Relaxed structures: I4/mmm In(101) on I4/mmm Pa(110)

1 cell of In(101) on 1 of Pa(110), with [010] along [001]; the film is strained by −3.8% and −4.0% in the plane and +6.1% along its normal. The learned potential PET-MAD placed the film on the substrate, for up to three pairs of terminations. DFT then relaxed up to 6 Å on each side of the interface, with the rest of the substrate held and the rest of the film rigid, and the same atoms of each slab alone.

The interface (In5Pa5), relaxed in r2SCAN+rVV10:
10
Lattice="3.1803 0 0 1.5902 2.7655 0 0 0 40.32" pbc="T T F"
Pa 1.591 2.764 7.438
Pa 3.181 2.76 10.2
Pa 0 0 12.962
Pa 1.548 0.081 15.719
Pa 1.459 2.439 18.529
In 1.455 0.57 21.321
In 1.377 0.43 24.287
In 3.304 1.698 27.124
In 1.714 2.636 29.941
In 1.714 0.814 32.761

The slab of I4/mmm Pa(110) alone (Pa5), relaxed in r2SCAN+rVV10:
5
Lattice="3.1803 0 0 1.5902 2.7655 0 0 0 25.6" pbc="T T F"
Pa 1.591 2.764 7.181
Pa 3.181 2.76 9.944
Pa 0 0 12.706
Pa 1.315 1.012 15.505
Pa 2.177 2.425 18.043

The strained slab of I4/mmm In(101) alone (In5), relaxed in r2SCAN+rVV10:
5
Lattice="3.1803 0 0 1.5902 2.7655 0 0 0 25.6" pbc="T T F"
In 2.083 2.254 7.071
In 2.126 0.459 9.94
In 3.737 1.401 12.798
In 2.147 2.339 15.614
In 2.147 0.517 18.434
